Relaxed structures from a DFT study of interstitial H near the interface of SiO2 on the polar faces of 4H-SiC

They can include metastable forms and reference structures, such as a clean host or a free molecule. Learned potentials proposed many of the starting structures, and made any amorphous part.

A periodic cell (C91H9O63Si120, charge -1), relaxed in r2SCAN:
283
Lattice="11.0972 0 0 -0.4268 11.089 0 -0.8096 0.6209 25.9901" pbc="T T T"
Si 2.895 5.73 0.166
C 1.024 5.265 0.53
C 3.201 7.614 0.525
C 4.943 1.633 0.662
C 6.181 6.837 0.69
C 8.286 9.026 0.689
C 2.341 10.522 0.744
C 10.872 0.107 0.761
C 7.978 1.028 0.754
C 1.941 2.356 0.785
C 10.047 3.047 0.779
C 7.067 3.883 0.798
C 4.15 4.543 0.754
C 9.219 6.055 0.799
C 0.208 8.279 0.775
C 5.318 9.789 0.793
Si 6.608 2.172 1.346
Si 3.669 2.899 1.324
Si 0.669 3.576 1.342
Si 5.749 5.101 1.338
Si 7.873 7.307 1.336
Si 4.88 8.04 1.304
Si 1.935 8.762 1.308
Si 7.044 10.309 1.279
Si 4.054 11.028 1.346
Si 1.495 0.638 1.373
Si 8.769 4.307 1.387
Si -0.148 6.552 1.362
Si 10.003 9.487 1.356
Si 9.658 1.361 1.491
H 2.805 5.812 2.306
C 6.617 2.138 3.246
C 3.64 2.855 3.247
C 0.661 3.602 3.248
C -0.176 6.547 3.25
C 7.903 7.304 3.23
C 4.896 8.039 3.214
C 1.932 8.771 3.223
C 10.025 9.503 3.247
C 7.054 10.295 3.2
C 4.056 11.012 3.243
C 1.496 0.644 3.263
C 9.628 1.375 3.331
C 8.771 4.343 3.268
C 5.781 5.105 3.257
C 2.781 5.822 3.393
Si 6.611 8.55 3.828
Si 6.189 0.414 3.861
Si 3.211 1.147 3.882
Si 0.24 1.883 3.906
Si 8.323 2.62 3.888
Si 5.337 3.375 3.87
Si 2.368 4.077 3.895
Si 10.483 4.828 3.879
Si 7.476 5.58 3.871
Si 4.508 6.323 3.891
Si 1.508 7.067 3.903
Si 9.614 7.78 3.861
Si 3.632 9.279 3.857
Si 0.647 10.003 3.865
Si 8.751 10.734 3.89
C 6.612 8.549 5.741
C 6.19 0.402 5.763
C 3.206 1.143 5.788
C 0.225 1.884 5.795
C 8.321 2.618 5.778
C 5.339 3.366 5.777
C 2.362 4.095 5.794
C 10.473 4.836 5.774
C 7.478 5.583 5.769
C 4.492 6.332 5.787
C 1.503 7.068 5.791
C 9.61 7.789 5.761
C 3.629 9.282 5.768
C 0.643 10.012 5.773
C 8.747 10.739 5.779
Si 1.501 0.65 6.407
Si 9.602 1.381 6.384
Si 6.609 2.122 6.388
Si 3.638 2.866 6.411
Si 0.658 3.61 6.4
Si 8.757 4.347 6.38
Si 5.764 5.096 6.387
Si 2.784 5.83 6.405
Si -0.201 6.565 6.386
Si 7.891 7.314 6.366
Si 4.911 8.055 6.391
Si 1.927 8.789 6.403
Si 10.033 9.514 6.393
Si 7.037 10.262 6.395
Si 4.059 11.003 6.4
C 1.494 0.657 8.304
C 9.595 1.378 8.265
C 6.602 2.113 8.277
C 3.635 2.869 8.311
C 0.656 3.614 8.28
C 8.75 4.344 8.265
C 5.751 5.099 8.271
C 2.776 5.832 8.305
C -0.201 6.57 8.265
C 7.881 7.323 8.251
C 4.907 8.058 8.288
C 1.924 8.791 8.297
C 10.029 9.522 8.288
C 7.033 10.268 8.297
C 4.055 11.007 8.304
Si 9.176 6.103 8.842
Si 7.893 0.905 8.925
Si 1.925 2.388 8.935
Si 10.052 3.093 8.864
Si 7.012 3.844 8.856
Si 4.053 4.596 8.932
Si 1.065 5.336 8.923
Si 6.183 6.822 8.905
Si 3.206 7.56 8.929
Si 0.213 8.291 8.912
Si 8.314 9.035 8.913
Si 5.328 9.775 8.938
Si 2.349 10.514 8.929
Si -0.648 11.253 8.915
Si 4.904 1.637 8.954
C 10.057 3.084 10.726
C 6.996 3.838 10.71
C 9.171 6.111 10.695
C 7.89 0.913 10.842
C 1.919 2.4 10.842
C 4.051 4.601 10.84
C 1.06 5.335 10.833
C 6.178 6.823 10.807
C 3.205 7.566 10.834
C 0.205 8.288 10.808
C 8.308 9.037 10.814
C 5.322 9.777 10.845
C 2.339 10.518 10.82
C -0.657 11.264 10.813
C 4.895 1.639 10.886
Si 8.742 4.345 11.122
Si 1.482 0.667 11.423
Si 5.783 5.085 11.409
Si -0.249 6.554 11.414
Si 7.893 7.292 11.409
Si 1.908 8.794 11.435
Si 10.024 9.534 11.414
Si 9.597 1.416 11.466
Si 6.618 2.155 11.472
Si 3.614 2.89 11.507
Si 0.61 3.611 11.46
Si 2.776 5.841 11.454
Si 4.911 8.056 11.481
Si 7.032 10.272 11.457
Si 4.032 10.989 11.498
C 8.744 4.333 12.847
C 1.481 0.671 13.282
C 5.822 5.077 13.295
C 2.791 5.859 13.348
C -0.281 6.529 13.32
C 7.907 7.266 13.31
C 1.883 8.792 13.313
C 10.021 9.552 13.287
C 7.026 10.274 13.347
C 9.59 1.447 13.447
C 6.625 2.171 13.413
C 0.569 3.616 13.405
C 4.92 8.052 13.428
C 4.023 10.973 13.424
C 3.591 2.911 13.466
Si 7.644 5.432 13.824
Si 8.363 2.873 13.906
Si 10.205 4.785 13.868
Si 4.552 6.296 13.935
Si 1.429 7.065 13.904
Si 9.6 7.811 13.877
Si 0.621 10.04 13.905
Si 8.734 10.774 13.948
Si 6.172 0.42 13.986
Si 3.165 1.142 13.98
Si 0.23 1.87 14.003
Si 5.349 3.41 13.985
Si 2.257 4.19 14.003
Si 6.663 8.523 13.983
Si 3.556 9.21 14.064
C 8.732 4.401 15.172
H 1.277 7.137 15.35
O 9.533 7.952 15.511
O 6.055 0.41 15.602
O 2.95 1.027 15.612
O 5.482 3.632 15.621
O 2 4.503 15.596
O 4.753 6.168 15.57
O 6.979 8.566 15.618
O 0.667 10.213 15.553
O 8.733 10.523 15.582
O 0.424 1.664 15.668
O 3.313 8.937 15.686
Si 1.521 0.549 16.24
Si 8.474 9.015 16.153
H 8.716 4.442 16.258
Si 5.135 4.92 16.544
Si 2.339 5.136 17.044
H 10.358 1.755 17.105
O 2.39 6.753 17.125
Si 6.178 0.763 17.16
Si 3.026 8.254 17.151
O 7.408 1.793 17.324
O 3.812 4.582 17.415
O 4.84 1.506 17.704
O 6.214 5.303 17.676
O 8.709 8.987 17.724
O 1.193 11.511 17.841
O 4.469 8.208 17.866
O 5.998 10.435 17.921
O 9.963 1.537 17.96
O 1.33 4.47 18.108
O 2.017 9.11 18.088
Si 8.562 2.187 18.386
O 8.679 3.812 18.47
O 8.879 6.514 18.698
Si 5.511 9.1 18.709
Si 8.333 8.019 18.96
Si 1.428 10.341 18.971
Si 4.473 2.246 19.104
O 6.723 8.098 19.077
O 2.897 2.586 19.189
Si 5.819 5.068 19.275
O 5.377 3.526 19.416
Si 1.75 3.679 19.47
Si 8.649 5.096 19.463
O 0.004 10.063 19.672
O 8.105 1.545 19.798
H 4.798 5.99 19.755
O 0.438 2.971 20.099
O 7.182 5.22 20.137
O 4.822 9.59 20.074
O 4.903 1.196 20.24
O 2.461 10.679 20.193
O 8.992 8.624 20.286
O 2.284 4.8 20.512
O 9.764 4.884 20.599
Si 4.009 10.824 20.717
Si 10.016 9.746 20.834
Si -0.525 3.631 21.243
Si 8.616 1.248 21.302
O 9.161 11.038 21.297
O 0.885 6.792 21.574
O 9.52 2.525 21.742
Si 1.638 5.378 21.885
O -0.335 9.094 22.106
O 7.299 1.061 22.239
O 0.478 4.288 22.349
O 4.457 10.842 22.271
Si 0.111 7.665 22.698
O 2.781 5.662 22.938
Si 5.996 0.598 23.126
O 9.881 6.814 23.151
O 5.207 1.803 23.847
O 1.126 7.913 23.939
O 8.699 4.443 24.056
O 4.004 8.299 24.202
O 2.335 10.101 24.228
O 9.782 2.065 24.317
O 3.675 3.812 24.266
O 4.996 6.009 24.306
O 6.658 8.306 24.258
O 8.664 10.44 24.317
O 6.115 10.748 24.317
O -0.015 11.236 24.335
O 2.62 1.546 24.366
Si 3.434 5.402 24.447
Si 9.468 5.864 24.391
Si 2.463 8.549 24.664
Si 3.98 2.339 24.767
Si 5.316 7.52 24.798
Si 7.271 9.732 24.823
Si 1.498 11.288 24.887
Si 9.629 11.652 24.886
Si 8.788 3.132 25.045
O -0.249 5.499 25.164
O 7.468 2.116 25.342
O 8.491 6.761 25.328
H 1.101 2.991 25.676
H 6.234 4.534 25.692
H -0.619 8.873 25.668
H 4.471 10.423 25.69

A periodic cell (C91H9O63Si120, net moment 1 μB), relaxed in r2SCAN:
283
Lattice="11.0972 0 0 -0.4268 11.089 0 -0.8096 0.6209 25.9901" pbc="T T T"
Si 2.44 5.73 0.124
C 4.017 4.612 0.264
C 3.135 7.593 0.395
C 4.938 1.655 0.646
C 7.988 1.075 0.702
C 6.175 6.859 0.654
C 8.298 9.035 0.694
C 2.333 10.563 0.748
C 10.867 0.108 0.772
C 1.867 2.389 0.78
C 10.057 3.078 0.817
C 7.024 3.915 0.763
C 9.293 6.056 0.81
C 0.181 8.279 0.832
C 5.301 9.803 0.763
Si 3.607 2.922 1.181
Si 5.677 5.148 1.224
Si 7.04 10.323 1.245
Si 6.607 2.193 1.334
C 1.154 5.374 1.317
Si 7.891 7.31 1.307
Si 4.843 8.036 1.26
Si 1.909 8.782 1.276
Si 1.467 0.657 1.394
Si 8.753 4.332 1.377
Si 9.991 9.502 1.396
Si 4.044 11.047 1.356
Si 9.65 1.375 1.494
Si 0.633 3.601 1.475
Si -0.191 6.606 1.566
H 1.726 5.54 2.259
C 3.603 2.921 3.147
C 6.59 2.159 3.225
C 5.694 5.117 3.155
C 7.869 7.316 3.207
C 4.851 8.06 3.172
C 1.907 8.789 3.207
C 7.027 10.316 3.173
C 4.031 11.039 3.235
C 1.464 0.665 3.272
C 9.592 1.388 3.332
C 0.601 3.584 3.349
C 8.729 4.366 3.259
C 9.99 9.526 3.275
C -0.253 6.609 3.402
C 2.721 5.843 3.548
Si 5.294 3.395 3.83
Si 7.419 5.596 3.832
Si 6.573 8.568 3.799
Si 6.166 0.434 3.852
Si 3.181 1.184 3.851
Si 8.291 2.64 3.889
Si 2.321 4.081 3.933
Si 10.429 4.851 3.942
Si 4.459 6.351 3.856
Si 9.549 7.821 3.929
Si 3.597 9.302 3.852
Si 0.619 10.021 3.878
Si 8.714 10.755 3.9
Si 0.192 1.878 3.957
Si 1.456 7.117 3.97
C 6.16 0.422 5.749
C 5.299 3.386 5.743
C 7.426 5.599 5.738
C 6.571 8.569 5.717
C 3.176 1.176 5.762
C 0.183 1.887 5.826
C 8.286 2.637 5.774
C 2.327 4.1 5.82
C 10.428 4.853 5.814
C 4.459 6.352 5.767
C 1.464 7.101 5.84
C 9.553 7.821 5.805
C 3.594 9.304 5.759
C 0.612 10.03 5.781
C 8.709 10.76 5.784
Si 1.472 0.668 6.417
Si 9.56 1.396 6.403
Si 6.574 2.143 6.38
Si 3.61 2.884 6.421
Si 0.616 3.619 6.425
Si 8.709 4.366 6.388
Si 5.723 5.112 6.377
Si 2.751 5.849 6.412
Si -0.248 6.591 6.416
Si 7.837 7.333 6.372
Si 4.875 8.076 6.384
Si 1.897 8.817 6.429
Si 9.995 9.541 6.415
Si 7 10.28 6.393
Si 4.028 11.028 6.391
C 1.469 0.676 8.308
C 9.56 1.397 8.275
C 6.569 2.132 8.267
C 3.607 2.885 8.313
C 0.624 3.632 8.295
C 8.71 4.364 8.266
C 5.714 5.114 8.261
C 2.747 5.848 8.308
C -0.235 6.59 8.283
C 7.84 7.337 8.25
C 4.873 8.073 8.28
C 1.896 8.813 8.311
C 9.999 9.546 8.298
C 7 10.284 8.29
C 4.024 11.026 8.293
Si 7.859 0.922 8.927
Si 1.897 2.406 8.946
Si 10.018 3.112 8.875
Si 6.977 3.861 8.857
Si 4.022 4.614 8.938
Si 1.036 5.354 8.936
Si 9.14 6.12 8.851
Si 6.147 6.837 8.906
Si 3.176 7.575 8.937
Si 0.183 8.312 8.925
Si 8.281 9.052 8.915
Si 5.296 9.791 8.934
Si 2.322 10.535 8.938
Si -0.677 11.275 8.926
Si 4.875 1.654 8.956
C 10.031 3.102 10.733
C 6.969 3.854 10.708
C 9.142 6.127 10.699
C 7.863 0.928 10.84
C 1.894 2.417 10.848
C 4.025 4.617 10.843
C 1.036 5.352 10.842
C 6.15 6.837 10.803
C 3.179 7.578 10.84
C 0.178 8.305 10.813
C 8.282 9.052 10.812
C 5.297 9.791 10.838
C 2.316 10.536 10.823
C -0.682 11.284 10.817
C 4.87 1.656 10.883
Si 8.714 4.362 11.128
Si 1.458 0.684 11.428
Si 5.757 5.1 11.412
Si -0.275 6.57 11.42
Si 7.865 7.307 11.411
Si 1.883 8.81 11.438
Si 9.998 9.552 11.418
Si 9.571 1.433 11.472
Si 6.592 2.17 11.471
Si 3.59 2.908 11.514
Si 0.587 3.63 11.474
Si 2.751 5.854 11.472
Si 4.887 8.069 11.481
Si 7.007 10.286 11.456
Si 4.011 11.005 11.496
C 8.722 4.347 12.852
C 1.463 0.686 13.283
C 5.801 5.089 13.293
C -0.301 6.543 13.322
C 7.885 7.28 13.308
C 1.863 8.806 13.311
C 10.001 9.568 13.288
C 7.008 10.286 13.343
C 6.606 2.184 13.405
C 0.549 3.634 13.422
C 2.769 5.87 13.373
C 4.904 8.064 13.423
C 4.008 10.988 13.415
C 9.569 1.461 13.451
C 3.571 2.929 13.47
Si 7.621 5.448 13.826
Si 8.341 2.887 13.909
Si 10.181 4.802 13.876
Si 4.538 6.308 13.942
Si 1.406 7.082 13.915
Si 9.58 7.825 13.873
Si 0.604 10.055 13.906
Si 6.157 0.433 13.978
Si 3.153 1.158 13.97
Si 0.212 1.885 14.008
Si 5.332 3.421 13.983
Si 2.235 4.202 14.043
Si 6.645 8.536 13.983
Si 3.542 9.226 14.047
Si 8.714 10.787 13.952
C 8.705 4.417 15.177
H 1.245 7.158 15.361
O 9.52 7.959 15.505
O 6.056 0.423 15.593
O 2.955 1.047 15.6
O 5.482 3.632 15.617
O 4.768 6.173 15.574
O 6.968 8.575 15.617
O 0.661 10.229 15.552
O 8.716 10.532 15.585
O 0.42 1.678 15.669
O 1.985 4.489 15.653
O 3.308 8.952 15.662
Si 1.529 0.567 16.226
Si 8.465 9.021 16.152
H 8.686 4.459 16.262
Si 5.159 4.923 16.543
H 10.388 1.748 17.104
Si 2.368 5.141 17.091
O 2.407 6.757 17.11
Si 3.061 8.247 17.117
Si 6.221 0.743 17.152
O 7.442 1.785 17.32
O 3.848 4.588 17.43
O 4.881 1.453 17.734
O 6.252 5.283 17.672
O 8.721 8.971 17.72
O 1.67 0.447 17.821
O 4.533 8.164 17.77
O 6.074 10.403 17.878
O 10.002 1.532 17.965
O 2.088 9.12 18.072
O 1.432 4.549 18.268
Si 8.596 2.169 18.386
O 8.719 3.792 18.502
Si 5.552 9.06 18.631
O 8.924 6.495 18.717
Si 1.457 10.346 18.924
Si 8.36 7.998 18.954
Si 4.522 2.211 19.123
O 6.748 8.066 19.068
O 2.949 2.561 19.201
Si 5.859 5.037 19.268
O 5.436 3.488 19.418
Si 8.687 5.081 19.486
O -0.003 10.068 19.54
Si 1.843 3.664 19.576
O 8.14 1.501 19.791
H 4.826 5.947 19.751
O 4.784 9.547 19.95
O 7.213 5.207 20.145
O 0.495 2.977 20.16
O 2.45 10.668 20.189
O 4.919 1.163 20.28
O 9.018 8.618 20.28
O 9.794 4.875 20.64
O 2.454 4.628 20.75
Si 10.075 9.742 20.749
Si 4.017 10.764 20.657
Si 8.657 1.2 21.287
Si -0.509 3.612 21.279
O 9.242 11.02 21.291
O 1.124 6.702 21.629
O 9.522 2.501 21.753
O -0.137 9.097 21.934
Si 1.721 5.251 22.055
O 7.339 0.953 22.22
O 4.525 10.654 22.191
O 0.477 4.242 22.426
Si 0.33 7.723 22.606
Si 5.635 11.462 23.064
O 10.11 6.947 23.173
O 2.736 5.468 23.297
O 1.401 8.102 23.757
O 5.22 1.399 23.954
O 4.351 3.653 24.113
O 9.228 4.518 24.151
O 5.18 6.024 24.215
O 4.117 8.311 24.182
O 6.218 10.521 24.225
O 9.866 2.041 24.339
O 6.87 8.148 24.338
O 2.548 10.309 24.283
O 8.776 10.379 24.332
O 0.054 11.222 24.333
O 2.595 1.725 24.399
Si 3.834 5.118 24.436
Si 10.018 5.946 24.442
Si 2.609 8.733 24.607
Si 4.113 2.212 24.756
Si 5.419 7.525 24.777
Si 7.406 9.637 24.83
O 0.528 5.846 24.874
Si 1.545 11.402 24.898
Si 9.69 11.624 24.898
Si 8.941 3.173 25.059
O 7.538 2.207 25.297
O 8.978 6.758 25.423
H 0.933 3.033 25.68
H 6.274 4.492 25.659
H -0.701 8.799 25.733
H 4.474 10.476 25.662

A periodic cell (C91H9O63Si120, net moment 1 μB), relaxed in r2SCAN:
283
Lattice="11.0972 0 0 -0.4268 11.089 0 -0.8096 0.6209 25.9901" pbc="T T T"
Si 2.751 5.865 0.34
C 4.12 4.587 0.414
C 3.187 7.686 0.549
C 4.942 1.641 0.637
C 0.962 5.296 0.587
C 7.959 1.046 0.736
C 1.896 2.389 0.748
C 6.157 6.868 0.671
C 8.284 9.032 0.693
C 2.325 10.569 0.735
C 10.856 0.124 0.752
C 10.014 3.06 0.767
C 7.039 3.901 0.777
C 9.19 6.073 0.799
C 0.192 8.303 0.783
C 5.31 9.818 0.778
Si 3.635 2.907 1.221
Si 6.599 2.185 1.348
Si 5.734 5.138 1.278
Si 7.856 7.326 1.34
Si 4.875 8.084 1.317
Si 1.905 8.822 1.323
Si 7.037 10.326 1.263
Si 4.04 11.048 1.349
Si 1.467 0.669 1.367
Si 0.622 3.594 1.352
Si 8.745 4.325 1.383
Si -0.199 6.589 1.388
Si 9.99 9.509 1.366
Si 9.637 1.375 1.482
H 2.75 5.858 2.298
C 1.474 0.675 3.25
C 6.595 2.161 3.235
C 3.62 2.913 3.16
C 0.629 3.624 3.244
C 5.723 5.124 3.19
C 7.877 7.325 3.224
C 4.878 8.07 3.211
C 1.91 8.805 3.223
C 10.005 9.528 3.249
C 7.038 10.318 3.185
C 4.038 11.041 3.233
C 9.605 1.396 3.32
C 8.742 4.365 3.257
C -0.204 6.574 3.26
C 2.756 5.852 3.396
Si 3.19 1.185 3.85
Si 5.31 3.398 3.843
Si 7.441 5.6 3.847
Si 6.594 8.578 3.83
Si 6.174 0.436 3.856
Si 0.213 1.905 3.907
Si 8.302 2.64 3.885
Si 2.337 4.103 3.881
Si 10.453 4.853 3.883
Si 4.482 6.357 3.886
Si 1.478 7.102 3.909
Si 9.588 7.806 3.87
Si 3.61 9.31 3.861
Si 0.625 10.033 3.871
Si 8.73 10.757 3.89
C 5.313 3.389 5.749
C 7.445 5.6 5.744
C 6.593 8.572 5.734
C 6.172 0.423 5.751
C 3.188 1.177 5.758
C 0.203 1.905 5.787
C 8.3 2.638 5.767
C 2.342 4.115 5.775
C 10.449 4.857 5.768
C 4.472 6.354 5.772
C 1.483 7.092 5.787
C 9.588 7.81 5.76
C 3.61 9.306 5.762
C 0.625 10.037 5.77
C 8.727 10.761 5.774
Si 1.484 0.676 6.401
Si 9.581 1.401 6.384
Si 6.588 2.144 6.379
Si 3.618 2.891 6.404
Si 0.637 3.63 6.397
Si 8.732 4.367 6.373
Si 5.739 5.114 6.38
Si 2.764 5.85 6.401
Si -0.222 6.585 6.388
Si 7.867 7.332 6.36
Si 4.892 8.078 6.389
Si 1.908 8.812 6.406
Si 10.013 9.537 6.394
Si 7.018 10.284 6.394
Si 4.04 11.03 6.391
C 7.863 7.338 8.24
C 1.48 0.677 8.293
C 9.579 1.397 8.259
C 6.584 2.132 8.264
C 3.618 2.888 8.3
C 0.64 3.633 8.272
C 8.732 4.363 8.253
C 5.732 5.114 8.26
C 2.76 5.848 8.296
C -0.217 6.587 8.261
C 4.889 8.074 8.28
C 1.908 8.808 8.293
C 10.012 9.54 8.282
C 7.016 10.286 8.289
C 4.037 11.027 8.291
Si 6.995 3.861 8.85
Si 9.16 6.118 8.839
Si 7.876 0.923 8.92
Si 4.886 1.656 8.949
Si 1.91 2.406 8.934
Si 10.037 3.111 8.861
Si 4.036 4.614 8.931
Si 1.051 5.352 8.924
Si 6.166 6.837 8.9
Si 3.19 7.574 8.929
Si 0.197 8.308 8.911
Si 8.297 9.051 8.908
Si 5.311 9.792 8.931
Si 2.333 10.532 8.925
Si -0.663 11.272 8.912
C 10.048 3.099 10.723
C 6.984 3.851 10.701
C 9.158 6.123 10.688
C 7.878 0.927 10.833
C 1.906 2.414 10.84
C 4.037 4.614 10.837
C 1.049 5.348 10.832
C 6.165 6.834 10.797
C 3.192 7.574 10.834
C 0.191 8.301 10.801
C 8.295 9.049 10.805
C 5.309 9.79 10.836
C 2.326 10.531 10.812
C -0.669 11.279 10.806
C 4.881 1.654 10.878
Si 8.73 4.358 11.12
Si 1.47 0.68 11.421
Si 5.771 5.096 11.405
Si -0.261 6.566 11.411
Si 7.88 7.304 11.403
Si 1.894 8.805 11.43
Si 10.011 9.548 11.409
Si 9.585 1.429 11.464
Si 6.606 2.167 11.465
Si 3.6 2.905 11.51
Si 0.601 3.626 11.468
Si 2.763 5.849 11.467
Si 4.9 8.065 11.476
Si 7.02 10.284 11.451
Si 4.02 11.003 11.489
C 8.736 4.342 12.844
C 1.473 0.681 13.278
C 5.813 5.083 13.287
C -0.289 6.538 13.313
C 7.898 7.275 13.3
C 1.874 8.8 13.304
C 10.013 9.563 13.279
C 7.018 10.282 13.341
C 9.581 1.456 13.445
C 6.617 2.178 13.399
C 0.561 3.628 13.42
C 2.78 5.863 13.372
C 4.916 8.057 13.42
C 4.015 10.982 13.409
C 3.58 2.922 13.471
Si 7.634 5.442 13.819
Si 8.353 2.882 13.901
Si 10.193 4.796 13.87
Si 4.55 6.3 13.94
Si 1.417 7.077 13.91
Si 9.593 7.819 13.865
Si 0.614 10.049 13.9
Si 8.726 10.781 13.946
Si 6.163 0.428 13.974
Si 3.161 1.149 13.974
Si 0.223 1.877 14.007
Si 5.344 3.414 13.978
Si 2.244 4.196 14.048
Si 6.658 8.53 13.978
Si 3.551 9.218 14.043
C 8.718 4.411 15.169
H 1.254 7.153 15.356
O 9.535 7.953 15.496
O 0.667 10.216 15.547
O 6.036 0.421 15.589
O 2.957 1.03 15.606
O 5.497 3.621 15.612
O 4.779 6.161 15.571
O 6.982 8.567 15.612
O 8.728 10.525 15.58
O 0.428 1.664 15.669
O 1.988 4.476 15.663
O 3.314 8.939 15.658
Si 8.48 9.013 16.146
Si 1.531 0.549 16.235
H 8.699 4.452 16.255
Si 5.17 4.909 16.539
Si 6.21 0.732 17.149
H 10.39 1.739 17.098
Si 2.381 5.124 17.102
O 2.42 6.74 17.107
Si 3.067 8.234 17.114
O 7.433 1.775 17.299
O 3.862 4.566 17.426
O 6.259 5.269 17.671
O 8.743 8.956 17.714
O 4.876 1.43 17.762
O 4.536 8.154 17.77
O 1.224 11.504 17.835
O 6.08 10.387 17.86
O 9.996 1.51 17.952
O 2.087 9.099 18.07
O 1.464 4.553 18.306
Si 8.586 2.14 18.373
O 8.707 3.761 18.505
Si 5.566 9.047 18.622
O 8.931 6.466 18.688
Si 8.372 7.97 18.936
Si 1.464 10.315 18.94
O 6.761 8.046 19.043
Si 4.537 2.195 19.155
O 2.971 2.579 19.262
Si 5.867 5.021 19.267
O 5.468 3.465 19.423
Si 8.688 5.061 19.474
Si 1.852 3.674 19.626
O 0.034 10.006 19.616
H 4.821 5.918 19.747
O 8.124 1.441 19.76
O 4.817 9.537 19.95
O 7.219 5.21 20.14
O 0.501 2.962 20.174
O 2.475 10.646 20.185
O 4.932 1.147 20.312
O 9.027 8.566 20.274
O 9.794 4.852 20.627
Si 4.036 10.737 20.67
O 2.399 4.637 20.836
Si 10.068 9.684 20.789
Si 8.64 1.151 21.258
Si -0.536 3.576 21.273
O 9.227 10.975 21.282
O 9.495 2.459 21.71
O 1.032 6.673 21.765
O -0.238 9.026 22.038
Si 1.634 5.213 22.15
O 7.328 0.91 22.194
O 4.531 10.604 22.207
O 0.391 4.188 22.475
Si 0.167 7.64 22.734
Si 5.613 11.478 23.054
O 9.913 6.825 23.171
O 2.57 5.417 23.45
O 5.179 1.486 23.826
O 1.132 7.982 23.999
O 8.697 4.463 24.058
O 4.264 3.683 24.159
O 5.097 6.034 24.239
O 3.963 8.249 24.214
O 2.389 10.191 24.25
O 9.733 2.055 24.307
O 6.697 8.259 24.255
O 8.726 10.387 24.327
O 6.178 10.65 24.306
O 0 11.292 24.312
O 2.604 1.661 24.377
Si 9.478 5.874 24.401
Si 3.755 5.139 24.53
Si 4.095 2.212 24.739
Si 2.46 8.636 24.689
Si 5.326 7.545 24.783
Si 7.337 9.674 24.829
Si 1.501 11.369 24.878
Si 9.631 11.655 24.876
Si 8.755 3.139 25.03
O -0.241 5.52 25.196
O 7.411 2.154 25.324
O 8.511 6.786 25.335
H 1.005 3.017 25.643
H 6.259 4.507 25.672
H -0.638 8.894 25.677
H 4.471 10.451 25.675
